Relaxed structures from a DFT study of Mo on Te's site beside a vacancy of Te in the same plane in free-standing monolayer 2H-MoTe2

They can include metastable forms and reference structures, such as a clean host or a free molecule. Learned potentials proposed many of the starting structures, and made any amorphous part.

A slab (Mo37Te70, charge -2, net moment 2 μB), relaxed in r2SCAN+rVV10:
107
Lattice="21.2375 0 0 -10.6187 18.3922 0 0 0 20" pbc="T T F"
Te -1.796 5.304 7.911
Te 1.792 5.087 8.147
Te 15.875 5.14 8.235
Te -8.742 17.295 8.211
Te 17.74 2.076 8.337
Te 5.329 5.088 8.321
Te -3.574 8.245 8.252
Te 0.014 8.165 8.274
Te 3.552 8.199 8.281
Te -1.758 11.277 8.337
Te 8.773 17.299 8.281
Te -0.167 1.982 8.377
Te 3.422 2.085 8.354
Te 7.045 2.055 8.414
Te 10.608 2.051 8.428
Te 14.18 2.061 8.404
Te 8.844 5.103 8.423
Te 12.37 5.109 8.406
Te 7.067 8.164 8.421
Te 10.6 8.167 8.423
Te 14.137 8.183 8.375
Te 5.303 11.246 8.425
Te 8.834 11.233 8.426
Te 12.384 11.237 8.415
Te -5.303 11.265 8.374
Te 1.773 11.253 8.383
Te -7.031 14.276 8.374
Te -3.519 14.33 8.401
Te 0.012 14.332 8.422
Te 3.54 14.319 8.43
Te 7.064 14.291 8.439
Te 10.616 14.309 8.429
Te -5.312 17.398 8.422
Te -1.765 17.393 8.427
Te 1.781 17.391 8.44
Te 5.314 17.377 8.414
Mo -0.034 5.871 9.862
Mo 17.714 6.095 9.893
Mo 1.492 3.186 10.027
Mo -1.784 3.595 9.952
Mo 3.512 6.135 10.002
Mo 10.668 18.136 9.996
Mo 3.446 0.029 10.139
Mo 16.013 3.166 10.089
Mo 14.196 6.124 10.147
Mo 1.784 9.15 10.105
Mo -5.308 9.203 10.13
Mo -1.786 9.191 10.062
Mo -8.774 15.332 10.148
Mo 7.073 0.026 10.21
Mo 10.62 0.017 10.227
Mo 14.197 0.02 10.211
Mo 17.729 -0.001 10.177
Mo 5.223 3.084 10.159
Mo 8.824 3.068 10.217
Mo 12.395 3.078 10.201
Mo 7.042 6.105 10.19
Mo 10.614 6.128 10.216
Mo 5.261 9.172 10.179
Mo 8.836 9.191 10.218
Mo 12.385 9.185 10.198
Mo 7.074 12.249 10.229
Mo 10.612 12.247 10.207
Mo -7.06 12.26 10.191
Mo -3.517 12.264 10.169
Mo -0.007 12.254 10.175
Mo 3.525 12.264 10.208
Mo -5.305 15.321 10.19
Mo -1.767 15.344 10.212
Mo 1.78 15.339 10.225
Mo 5.304 15.341 10.226
Mo 8.827 15.375 10.194
Mo -0.749 1.748 11.243
Te -0.034 7.9 11.716
Te 3.251 2.174 11.85
Te -3.478 8.048 11.814
Te 14.266 2.124 11.934
Te 17.87 2.172 11.916
Te 5.154 5.113 11.924
Te 16.121 5.155 11.891
Te 3.45 8.065 11.921
Te 14.2 8.161 11.95
Te -1.762 11.163 11.934
Te 1.739 11.159 11.948
Te 10.649 14.338 11.942
Te -8.868 17.385 11.948
Te -5.377 17.417 11.945
Te 6.99 2.079 11.982
Te 10.621 2.068 12.005
Te 8.814 5.112 12.001
Te 12.442 5.123 11.979
Te 7.029 8.152 11.979
Te 10.619 8.169 12.006
Te -5.273 11.21 11.96
Te 5.276 11.203 11.994
Te 8.848 11.234 12.017
Te 12.404 11.236 11.987
Te -7.063 14.303 11.986
Te -3.537 14.296 11.984
Te -0.001 14.285 11.992
Te 3.538 14.299 12.016
Te 7.09 14.319 12.006
Te -1.784 17.388 12.01
Te 1.795 17.401 12.008
Te 5.35 17.411 12.003
Te 8.897 17.455 12.008
Te -0.037 4.296 12.089

A slab (Mo37Te70, charge -2, net moment 4 μB), relaxed in r2SCAN+rVV10:
107
Lattice="21.2375 0 0 -10.6187 18.3922 0 0 0 20" pbc="T T F"
Te -1.857 5.288 7.902
Te 1.742 5.095 8.242
Te -3.571 8.262 8.249
Te -8.738 17.283 8.22
Te 5.301 5.079 8.347
Te 15.859 5.128 8.262
Te 0.016 8.174 8.278
Te 3.544 8.206 8.309
Te 8.788 17.318 8.331
Te -0.175 1.986 8.377
Te 7.036 2.05 8.435
Te 10.603 2.048 8.443
Te 3.429 2.064 8.369
Te 14.173 2.056 8.426
Te 17.748 2.078 8.383
Te 8.823 5.099 8.44
Te 12.351 5.106 8.42
Te 7.049 8.159 8.45
Te 10.586 8.167 8.437
Te 14.129 8.185 8.386
Te 8.825 11.232 8.446
Te 12.375 11.238 8.426
Te -5.304 11.262 8.382
Te -1.749 11.278 8.355
Te 1.783 11.256 8.411
Te 5.305 11.252 8.446
Te -7.031 14.271 8.381
Te -3.509 14.321 8.409
Te 0.026 14.333 8.433
Te 10.612 14.303 8.434
Te -5.29 17.379 8.409
Te -1.754 17.387 8.437
Te 5.328 17.387 8.446
Te 3.554 14.326 8.457
Te 7.076 14.305 8.474
Te 1.791 17.391 8.464
Mo -0.171 5.921 9.884
Mo -3.529 6.136 9.912
Mo -1.759 3.592 9.977
Mo 3.51 6.157 10.041
Mo 10.704 18.164 10.018
Mo 1.505 3.122 10.061
Mo 15.996 3.155 10.124
Mo 1.774 9.15 10.135
Mo -5.303 9.2 10.14
Mo -1.768 9.182 10.074
Mo -7.136 18.378 10.141
Mo 7.077 0.006 10.217
Mo 10.623 0.015 10.243
Mo 14.202 0.025 10.24
Mo 17.73 0.009 10.224
Mo 5.208 3.067 10.184
Mo 8.82 3.064 10.233
Mo 12.387 3.075 10.219
Mo 7.022 6.092 10.213
Mo 10.596 6.126 10.23
Mo 14.172 6.132 10.16
Mo 5.25 9.184 10.208
Mo 8.828 9.19 10.237
Mo 12.377 9.188 10.208
Mo -7.061 12.254 10.198
Mo -3.518 12.256 10.179
Mo -0.003 12.262 10.193
Mo 3.536 12.27 10.234
Mo 10.607 12.251 10.222
Mo -8.782 15.315 10.156
Mo -5.296 15.316 10.192
Mo -1.755 15.338 10.222
Mo 1.784 15.339 10.247
Mo 8.861 15.376 10.22
Mo 7.073 12.25 10.254
Mo 5.311 15.357 10.258
Mo -0.757 1.738 11.307
Te -0.04 7.913 11.761
Te -3.472 8.07 11.838
Te 3.262 2.107 11.873
Te 17.852 2.21 11.938
Te 16.088 5.176 11.884
Te -1.759 11.162 11.944
Te 6.986 2.062 11.992
Te 10.614 2.065 12.024
Te 14.246 2.123 11.967
Te 5.139 5.096 11.955
Te 8.801 5.106 12.019
Te 12.422 5.127 11.993
Te 3.446 8.081 11.958
Te 7.02 8.146 11.997
Te 10.612 8.169 12.019
Te 14.192 8.169 11.959
Te -5.277 11.207 11.968
Te 1.74 11.17 11.969
Te 5.28 11.211 12.025
Te 8.848 11.232 12.036
Te 12.402 11.236 11.997
Te -7.058 14.298 11.989
Te -3.532 14.289 11.989
Te 0.002 14.287 12.013
Te 3.544 14.305 12.042
Te 7.106 14.328 12.026
Te 10.663 14.33 11.973
Te -8.846 17.372 11.957
Te -5.357 17.393 11.962
Te -1.78 17.38 12.022
Te 1.795 17.401 12.028
Te 5.351 17.42 12.045
Te 8.921 17.464 12.04
Te 0.086 4.279 12.098

A slab (Mo37Te70, charge -2, net moment 2 μB), relaxed in r2SCAN+rVV10:
107
Lattice="21.2375 0 0 -10.6187 18.3922 0 0 0 20" pbc="T T F"
Te -1.858 5.356 7.876
Te -0.118 2.009 8.333
Te 1.716 5.075 8.3
Te 15.857 5.142 8.294
Te 0.023 8.234 8.324
Te -3.584 8.284 8.278
Te -8.752 17.271 8.269
Te 3.535 2.01 8.361
Te 17.787 2.106 8.392
Te 14.114 8.188 8.429
Te -5.306 11.276 8.413
Te -1.738 11.318 8.383
Te -7.035 14.271 8.421
Te -3.491 14.335 8.436
Te 8.814 17.334 8.397
Te -5.255 17.364 8.434
Te 7.08 2.052 8.477
Te 10.625 2.061 8.511
Te 14.199 2.072 8.48
Te 5.232 5.09 8.52
Te 8.797 5.109 8.531
Te 12.343 5.113 8.478
Te 3.515 8.13 8.492
Te 7.033 8.149 8.542
Te 10.567 8.165 8.516
Te 8.816 11.221 8.532
Te 12.366 11.234 8.479
Te 1.803 11.27 8.473
Te 0.056 14.35 8.487
Te 3.583 14.332 8.535
Te 7.085 14.298 8.543
Te 10.605 14.292 8.485
Te -1.719 17.397 8.481
Te 1.828 17.406 8.521
Te 5.377 17.412 8.527
Te 5.3 11.22 8.555
Mo -1.72 3.623 9.922
Mo -0.205 6.045 9.922
Mo -3.52 6.139 9.918
Mo 1.653 2.975 10.079
Mo -1.785 9.232 10.1
Mo -10.514 18.243 10.062
Mo 5.248 3.006 10.245
Mo 16.045 3.169 10.155
Mo 3.362 6.059 10.242
Mo 14.171 6.136 10.204
Mo -5.314 9.215 10.169
Mo 1.747 9.193 10.223
Mo -7.06 12.256 10.238
Mo -3.515 12.279 10.207
Mo 0.009 12.278 10.244
Mo -8.79 15.309 10.198
Mo -5.282 15.312 10.222
Mo -7.101 18.359 10.159
Mo 7.103 0.007 10.257
Mo 10.652 0.02 10.298
Mo 14.231 0.049 10.302
Mo 17.805 0.072 10.28
Mo 8.83 3.059 10.304
Mo 12.415 3.09 10.28
Mo 7.011 6.105 10.326
Mo 10.596 6.123 10.306
Mo 5.258 9.15 10.327
Mo 8.812 9.18 10.329
Mo 12.373 9.189 10.266
Mo 3.532 12.276 10.318
Mo 7.076 12.257 10.34
Mo 10.613 12.251 10.288
Mo -1.742 15.347 10.262
Mo 1.808 15.36 10.31
Mo 5.346 15.366 10.331
Mo 8.875 15.37 10.285
Mo -0.565 1.942 11.237
Te -0.116 8.005 11.845
Te 1.298 4.911 11.912
Te 16.119 5.191 11.913
Te -3.481 8.074 11.852
Te 3.349 2.005 11.957
Te 14.303 2.15 12.017
Te 17.988 2.315 11.959
Te 5.142 5.046 12.046
Te 14.203 8.173 12.004
Te -5.269 11.215 12
Te -1.771 11.193 11.981
Te -7.049 14.302 12.022
Te -3.523 14.297 12.026
Te 10.674 14.332 12.037
Te -8.832 17.379 11.98
Te -5.335 17.376 11.99
Te 7.021 2.032 12.066
Te 10.645 2.068 12.082
Te 8.812 5.096 12.102
Te 12.443 5.133 12.058
Te 3.413 8.086 12.059
Te 7.025 8.141 12.124
Te 10.622 8.169 12.092
Te 1.727 11.202 12.058
Te 5.278 11.216 12.112
Te 8.858 11.237 12.114
Te 12.416 11.238 12.053
Te 0.011 14.306 12.06
Te 3.563 14.329 12.112
Te 7.125 14.342 12.108
Te -1.759 17.38 12.066
Te 1.827 17.42 12.091
Te 5.41 17.462 12.09
Te 8.979 17.501 12.064

A slab (Mo37Te70, charge -2, net moment 2 μB), relaxed in r2SCAN+rVV10:
107
Lattice="21.2375 0 0 -10.6187 18.3922 0 0 0 20" pbc="T T F"
Te -1.852 5.259 7.904
Te 1.79 5.156 7.96
Te 15.863 5.132 8.245
Te -3.597 8.246 8.232
Te 3.462 2.071 8.328
Te 5.348 5.098 8.282
Te -0.009 8.139 8.254
Te 3.566 8.143 8.297
Te 1.776 11.232 8.348
Te -1.767 11.264 8.331
Te 8.766 17.323 8.276
Te -8.782 17.358 8.279
Te 7.083 2.038 8.367
Te 10.623 2.041 8.398
Te 14.183 2.056 8.383
Te 17.78 2.066 8.375
Te 8.853 5.111 8.39
Te 12.37 5.113 8.384
Te 7.082 8.178 8.384
Te 10.607 8.182 8.412
Te 14.132 8.195 8.371
Te 5.306 11.239 8.408
Te 8.84 11.248 8.426
Te -5.316 11.279 8.383
Te 12.382 11.26 8.421
Te -7.049 14.305 8.388
Te -3.53 14.33 8.398
Te 0.012 14.313 8.412
Te 3.545 14.306 8.418
Te 7.07 14.298 8.441
Te -5.328 17.402 8.439
Te -1.759 17.377 8.405
Te 1.793 17.378 8.423
Te 5.333 17.38 8.429
Te 10.62 14.341 8.46
Te -0.05 2.17 8.702
Mo -0.031 5.791 9.779
Mo 3.454 5.965 9.946
Mo -3.529 6.11 9.898
Mo -1.98 3.679 10.05
Mo -1.812 9.165 10.044
Mo 5.265 3.062 10.109
Mo 16 3.133 10.097
Mo 1.965 3.525 10.087
Mo 14.177 6.131 10.139
Mo 1.778 9.133 10.068
Mo -5.313 9.206 10.13
Mo 10.578 18.123 10.056
Mo 7.093 0.03 10.191
Mo 10.626 0.007 10.201
Mo 14.194 0.028 10.202
Mo 3.459 0.079 10.17
Mo 8.838 3.069 10.18
Mo 12.396 3.077 10.178
Mo 7.051 6.124 10.153
Mo 10.615 6.13 10.193
Mo 5.296 9.162 10.156
Mo 8.834 9.192 10.206
Mo 12.385 9.2 10.195
Mo 0.003 12.224 10.158
Mo 3.516 12.241 10.19
Mo 7.066 12.248 10.224
Mo -7.069 12.283 10.202
Mo -3.517 12.268 10.167
Mo 10.61 12.259 10.216
Mo -5.307 15.323 10.201
Mo -1.767 15.335 10.2
Mo 1.782 15.326 10.21
Mo 5.3 15.33 10.225
Mo -8.766 15.367 10.182
Mo 8.814 15.399 10.208
Mo 7.136 18.378 10.212
Mo -0.847 1.715 11.35
Te -0.035 7.824 11.643
Te 3.45 7.976 11.83
Te -3.486 8.053 11.825
Te 14.236 2.118 11.934
Te 5.157 5.088 11.89
Te 16.101 5.153 11.872
Te 14.192 8.166 11.948
Te -1.757 11.141 11.917
Te 1.742 11.118 11.931
Te -5.353 17.429 11.945
Te 7.025 2.085 11.951
Te 10.623 2.064 11.975
Te 3.417 2.207 11.953
Te 17.79 2.175 12
Te 0.061 4.219 12.015
Te 8.809 5.113 11.966
Te 12.429 5.122 11.964
Te 7.036 8.146 11.971
Te 10.616 8.169 11.99
Te -5.275 11.218 11.958
Te 5.266 11.185 11.982
Te 8.841 11.232 12.012
Te 12.4 11.244 11.994
Te -7.06 14.32 12.011
Te -3.528 14.294 11.985
Te 0.002 14.262 11.971
Te 3.529 14.275 12.003
Te 7.079 14.308 12.008
Te 10.643 14.354 11.955
Te -8.882 17.442 11.975
Te -1.772 17.383 11.992
Te 1.793 17.39 11.989
Te 5.336 17.4 12.002
Te 8.867 17.442 12.096

A slab (Mo37Te70, charge -2), relaxed in r2SCAN+rVV10:
107
Lattice="21.2375 0 0 -10.6187 18.3922 0 0 0 20" pbc="T T F"
Te -1.854 5.268 7.933
Te 1.777 5.16 7.979
Te -3.602 8.248 8.247
Te 3.468 2.068 8.339
Te 5.348 5.096 8.3
Te 15.856 5.138 8.252
Te -0.013 8.139 8.275
Te 3.565 8.141 8.313
Te -1.772 11.26 8.348
Te 8.775 17.322 8.305
Te -8.785 17.351 8.298
Te 7.085 2.035 8.381
Te 10.623 2.039 8.414
Te 14.183 2.054 8.399
Te 17.774 2.069 8.375
Te 8.854 5.109 8.407
Te 12.368 5.112 8.399
Te 7.083 8.176 8.399
Te 10.606 8.181 8.432
Te 14.129 8.193 8.389
Te 1.77 11.224 8.362
Te 5.305 11.236 8.428
Te 8.841 11.247 8.444
Te -5.32 11.278 8.402
Te 12.381 11.258 8.437
Te -7.048 14.299 8.404
Te -3.534 14.326 8.413
Te 0.004 14.306 8.428
Te 3.533 14.295 8.429
Te 7.062 14.289 8.447
Te -1.765 17.372 8.42
Te 1.782 17.371 8.432
Te 5.317 17.363 8.438
Te 10.62 14.346 8.494
Te -5.336 17.399 8.464
Te -0.034 2.167 8.747
Mo -0.032 5.792 9.812
Mo 17.689 6.113 9.911
Mo 3.451 5.962 9.962
Mo 5.267 3.054 10.124
Mo 16 3.151 10.104
Mo 1.978 3.521 10.104
Mo -1.957 3.659 10.062
Mo 1.778 9.13 10.086
Mo -5.316 9.206 10.147
Mo -1.816 9.164 10.064
Mo 10.599 18.133 10.088
Mo 7.093 0.03 10.207
Mo 10.622 0.001 10.215
Mo 14.182 0.015 10.211
Mo 3.441 0.082 10.188
Mo 8.836 3.066 10.195
Mo 12.395 3.077 10.193
Mo 7.052 6.123 10.168
Mo 10.616 6.127 10.211
Mo 14.175 6.126 10.155
Mo 5.296 9.155 10.172
Mo 8.83 9.189 10.223
Mo 12.384 9.2 10.214
Mo 0 12.217 10.174
Mo 3.506 12.234 10.204
Mo -7.073 12.282 10.222
Mo -3.519 12.267 10.185
Mo 7.067 12.252 10.24
Mo 10.613 12.252 10.235
Mo -5.309 15.311 10.22
Mo -1.773 15.332 10.216
Mo 1.776 15.322 10.222
Mo 5.291 15.308 10.235
Mo -8.745 15.375 10.205
Mo 8.781 15.391 10.23
Mo 7.118 18.374 10.206
Mo -0.849 1.788 11.334
Te -0.038 7.831 11.665
Te 3.452 7.973 11.847
Te -3.493 8.051 11.842
Te 14.24 2.114 11.939
Te 5.157 5.085 11.902
Te 16.098 5.153 11.898
Te -1.761 11.139 11.936
Te 7.026 2.082 11.969
Te 10.624 2.06 11.988
Te 3.423 2.207 11.974
Te 17.796 2.152 11.976
Te 8.809 5.11 11.983
Te 12.429 5.118 11.982
Te 7.035 8.142 11.989
Te 10.615 8.167 12.007
Te 14.19 8.162 11.964
Te 1.738 11.113 11.95
Te -5.277 11.215 11.976
Te 5.263 11.182 11.993
Te 8.839 11.231 12.029
Te 12.399 11.242 12.017
Te -7.056 14.314 12.036
Te -3.529 14.291 12.005
Te -0.003 14.258 11.985
Te 3.518 14.266 12.016
Te 7.061 14.3 12.034
Te 10.637 14.359 11.956
Te -8.877 17.437 12.005
Te -5.359 17.427 11.955
Te -1.775 17.38 12.008
Te 1.786 17.384 12.004
Te 5.323 17.386 12.002
Te 0.099 4.235 12.051
Te 8.856 17.447 12.067

A slab (Mo37Te70, charge -2, net moment 2 μB), relaxed in HSE06:
107
Lattice="21.0747 0 0 -10.5374 18.2512 0 0 0 20" pbc="T T F"
Te -1.784 5.263 7.929
Te 1.767 5.038 8.18
Te 15.754 5.089 8.246
Te -8.682 17.156 8.218
Te 5.286 5.039 8.336
Te 0.008 8.117 8.288
Te 3.516 8.136 8.292
Te -3.544 8.2 8.251
Te -1.745 11.204 8.34
Te 8.697 17.154 8.288
Te -0.178 1.959 8.395
Te 6.991 2.037 8.424
Te 10.526 2.032 8.437
Te 14.07 2.038 8.41
Te 3.403 2.061 8.356
Te 17.611 2.057 8.361
Te 8.776 5.058 8.424
Te 12.276 5.064 8.411
Te 7.007 8.095 8.428
Te 10.515 8.099 8.424
Te 14.028 8.116 8.374
Te 8.76 11.139 8.425
Te 12.285 11.146 8.413
Te -5.266 11.184 8.373
Te 1.756 11.168 8.397
Te 5.257 11.155 8.433
Te -6.978 14.165 8.368
Te -3.493 14.224 8.402
Te 0.011 14.227 8.429
Te 3.51 14.207 8.437
Te 7.004 14.173 8.445
Te 10.53 14.193 8.436
Te 5.273 17.239 8.428
Te -5.275 17.264 8.429
Te -1.752 17.26 8.431
Te 1.767 17.256 8.45
Mo -0.048 5.851 9.869
Mo -3.498 6.075 9.891
Mo 1.498 3.117 10.037
Mo -1.756 3.57 9.963
Mo 3.488 6.09 10.016
Mo 10.571 17.98 10.001
Mo 3.414 0.029 10.137
Mo 15.879 3.124 10.099
Mo 14.085 6.078 10.143
Mo -5.273 9.139 10.122
Mo -1.775 9.143 10.065
Mo 1.765 9.083 10.116
Mo -8.703 15.205 10.142
Mo 7.021 0.022 10.209
Mo 10.536 0.013 10.227
Mo 14.086 0.017 10.215
Mo 5.179 3.045 10.167
Mo 8.756 3.046 10.216
Mo 12.302 3.048 10.201
Mo 6.995 6.05 10.189
Mo 10.53 6.076 10.211
Mo 5.217 9.098 10.18
Mo 8.765 9.117 10.213
Mo 12.288 9.111 10.189
Mo 7.019 12.147 10.227
Mo 10.525 12.143 10.199
Mo -7.013 12.168 10.181
Mo -3.494 12.176 10.164
Mo -0.014 12.168 10.177
Mo 3.497 12.172 10.21
Mo -5.27 15.198 10.183
Mo -1.756 15.23 10.21
Mo 1.766 15.221 10.227
Mo 5.261 15.214 10.229
Mo 8.753 15.246 10.195
Mo 7.063 18.236 10.184
Mo -0.725 1.727 11.262
Te -0.046 7.86 11.719
Te -3.462 8.007 11.809
Te 3.237 2.133 11.86
Te 14.15 2.101 11.937
Te 17.732 2.153 11.907
Te 5.127 5.068 11.922
Te 15.995 5.118 11.874
Te 3.423 8.01 11.925
Te 14.09 8.1 11.935
Te -5.241 11.128 11.943
Te -1.756 11.093 11.932
Te 1.721 11.081 11.944
Te 10.569 14.217 11.927
Te -8.8 17.235 11.938
Te -5.339 17.277 11.931
Te 6.941 2.056 11.977
Te 10.539 2.051 11.997
Te 8.751 5.071 11.995
Te 12.347 5.084 11.967
Te 6.976 8.084 11.968
Te 10.537 8.104 11.991
Te 5.235 11.113 11.986
Te 8.78 11.14 12.007
Te 12.306 11.144 11.971
Te -7.009 14.187 11.975
Te -3.514 14.189 11.972
Te -0.006 14.181 11.986
Te 3.507 14.187 12.013
Te 7.032 14.197 12
Te -1.772 17.253 12.004
Te 1.779 17.265 12.003
Te 5.307 17.27 12
Te 8.824 17.299 12.011
Te 0.002 4.284 12.071

A slab (Mo37Te70, charge -2, net moment 4 μB), relaxed in HSE06:
107
Lattice="21.0747 0 0 -10.5374 18.2512 0 0 0 20" pbc="T T F"
Te -1.845 5.25 7.927
Te -3.544 8.213 8.248
Te -8.678 17.147 8.23
Te 1.726 5.052 8.253
Te 15.734 5.077 8.267
Te 0.012 8.126 8.282
Te 3.512 8.146 8.314
Te 8.706 17.169 8.328
Te -0.177 1.961 8.402
Te 3.417 2.045 8.365
Te 6.988 2.031 8.44
Te 10.524 2.03 8.45
Te 14.069 2.038 8.436
Te 17.623 2.061 8.408
Te 5.262 5.033 8.357
Te 8.756 5.055 8.44
Te 12.255 5.061 8.424
Te 10.503 8.099 8.436
Te 14.02 8.117 8.387
Te 8.754 11.14 8.442
Te 12.278 11.148 8.422
Te -5.266 11.18 8.38
Te -1.738 11.202 8.356
Te 1.766 11.174 8.415
Te 5.26 11.162 8.448
Te -6.977 14.159 8.375
Te -3.483 14.215 8.41
Te 0.024 14.228 8.436
Te 10.527 14.191 8.442
Te -5.255 17.246 8.417
Te -1.74 17.255 8.44
Te 6.993 8.092 8.451
Te 3.522 14.215 8.459
Te 7.011 14.183 8.472
Te 1.78 17.259 8.472
Te 5.288 17.25 8.457
Mo -0.167 5.907 9.887
Mo -3.521 6.106 9.911
Mo -1.732 3.566 9.988
Mo 3.48 6.11 10.045
Mo 10.594 17.997 10.018
Mo 1.525 3.074 10.059
Mo 15.873 3.127 10.134
Mo -5.266 9.135 10.13
Mo -1.756 9.127 10.073
Mo 1.755 9.088 10.136
Mo -7.088 18.245 10.139
Mo 7.026 0.005 10.215
Mo 10.54 0.014 10.242
Mo 14.095 0.025 10.242
Mo 5.174 3.03 10.185
Mo 8.755 3.04 10.231
Mo 12.294 3.049 10.219
Mo 6.975 6.042 10.208
Mo 10.514 6.077 10.224
Mo 14.062 6.079 10.155
Mo 5.21 9.112 10.202
Mo 8.759 9.116 10.228
Mo 12.28 9.113 10.198
Mo 7.017 12.149 10.246
Mo 10.522 12.147 10.212
Mo -7.011 12.161 10.188
Mo -3.495 12.167 10.172
Mo -0.008 12.174 10.189
Mo 3.506 12.177 10.229
Mo -8.705 15.191 10.15
Mo -5.261 15.193 10.186
Mo -1.744 15.223 10.218
Mo 1.77 15.22 10.245
Mo 8.774 15.247 10.216
Mo 7.067 18.243 10.228
Mo 5.265 15.227 10.255
Mo -0.741 1.723 11.327
Te -0.047 7.877 11.76
Te -3.454 8.025 11.828
Te 3.252 2.08 11.878
Te 17.71 2.18 11.937
Te 5.109 5.053 11.945
Te 15.959 5.139 11.877
Te 14.082 8.106 11.943
Te -1.751 11.088 11.935
Te -8.782 17.229 11.943
Te -5.321 17.256 11.945
Te 6.941 2.041 11.986
Te 10.533 2.047 12.015
Te 14.135 2.104 11.965
Te 8.736 5.066 12.009
Te 12.325 5.087 11.982
Te 3.421 8.026 11.951
Te 6.966 8.081 11.983
Te 10.53 8.105 12.003
Te -5.243 11.124 11.951
Te 1.724 11.091 11.96
Te 5.238 11.121 12.012
Te 8.779 11.14 12.022
Te 12.305 11.145 11.98
Te -7.004 14.183 11.979
Te -3.509 14.181 11.977
Te -0.002 14.181 12.003
Te 3.512 14.191 12.034
Te 7.042 14.202 12.017
Te 10.58 14.213 11.951
Te -1.768 17.245 12.014
Te 1.781 17.265 12.02
Te 5.31 17.275 12.036
Te 8.846 17.3 12.038
Te 0.118 4.264 12.073

A slab (Mo37Te70, charge -2), relaxed in HSE06:
107
Lattice="21.0747 0 0 -10.5374 18.2512 0 0 0 20" pbc="T T F"
Te -1.84 5.225 7.95
Te 1.775 5.112 8.004
Te -3.572 8.199 8.24
Te 3.444 2.054 8.329
Te 5.31 5.06 8.305
Te 15.737 5.1 8.255
Te -0.01 8.066 8.294
Te 3.54 8.082 8.313
Te -1.755 11.177 8.344
Te -8.718 17.221 8.294
Te 8.703 17.186 8.307
Te 7.036 2.02 8.372
Te 10.543 2.025 8.411
Te 14.075 2.039 8.395
Te 17.639 2.051 8.385
Te 8.789 5.074 8.4
Te 12.276 5.075 8.394
Te 7.031 8.116 8.394
Te 10.527 8.121 8.426
Te 14.022 8.133 8.382
Te 1.757 11.135 8.362
Te 5.265 11.15 8.428
Te -5.279 11.2 8.4
Te 8.775 11.162 8.436
Te 12.286 11.174 8.427
Te -6.991 14.194 8.394
Te -3.504 14.221 8.405
Te 0.005 14.197 8.428
Te 3.505 14.183 8.424
Te 7.005 14.177 8.441
Te -1.749 17.241 8.412
Te 1.771 17.24 8.429
Te 5.276 17.227 8.44
Te 10.543 14.24 8.496
Te -5.302 17.272 8.47
Te -0.045 2.148 8.744
Mo -0.028 5.729 9.819
Mo 17.55 6.087 9.902
Mo 3.437 5.932 9.966
Mo 5.234 3.023 10.114
Mo 15.871 3.121 10.102
Mo 1.968 3.463 10.099
Mo -1.945 3.626 10.067
Mo 14.066 6.085 10.144
Mo -5.277 9.138 10.133
Mo -1.811 9.104 10.059
Mo 1.776 9.063 10.086
Mo 10.515 17.983 10.082
Mo 7.047 0.035 10.194
Mo 10.541 0 10.203
Mo 14.073 0.018 10.202
Mo 3.401 0.098 10.18
Mo 8.769 3.048 10.182
Mo 12.303 3.056 10.181
Mo 7.007 6.082 10.159
Mo 10.537 6.082 10.198
Mo 5.261 9.083 10.164
Mo 8.764 9.123 10.21
Mo 12.292 9.134 10.199
Mo 0.001 12.121 10.166
Mo 3.478 12.143 10.195
Mo -7.025 12.195 10.208
Mo -3.486 12.181 10.173
Mo 7.019 12.158 10.229
Mo 10.533 12.154 10.222
Mo -5.267 15.189 10.207
Mo -1.762 15.22 10.204
Mo 1.766 15.206 10.211
Mo 5.247 15.183 10.225
Mo -8.666 15.263 10.194
Mo 8.71 15.269 10.221
Mo 7.065 18.228 10.205
Mo -0.844 1.775 11.326
Te -0.04 7.775 11.651
Te 3.436 7.922 11.843
Te -3.473 8.004 11.83
Te 14.125 2.098 11.928
Te 5.13 5.045 11.882
Te 15.976 5.119 11.876
Te 14.081 8.105 11.945
Te 1.726 11.032 11.939
Te -1.749 11.061 11.923
Te 10.562 14.249 11.932
Te -5.321 17.299 11.927
Te 10.542 2.046 11.967
Te 6.98 2.067 11.953
Te 17.64 2.128 11.965
Te 3.413 2.198 11.967
Te 0.105 4.205 12.044
Te 8.747 5.074 11.965
Te 12.335 5.082 11.963
Te 6.989 8.083 11.973
Te 10.537 8.108 11.985
Te -5.238 11.136 11.951
Te 5.226 11.097 11.973
Te 8.775 11.145 12.011
Te 12.305 11.157 11.997
Te -6.997 14.206 12.021
Te -3.5 14.186 11.988
Te -0.003 14.152 11.964
Te 3.489 14.156 12.002
Te 7.005 14.185 12.018
Te -1.76 17.249 11.991
Te 5.278 17.246 11.986
Te -8.806 17.3 11.993
Te 1.772 17.252 11.986
Te 8.784 17.297 12.05
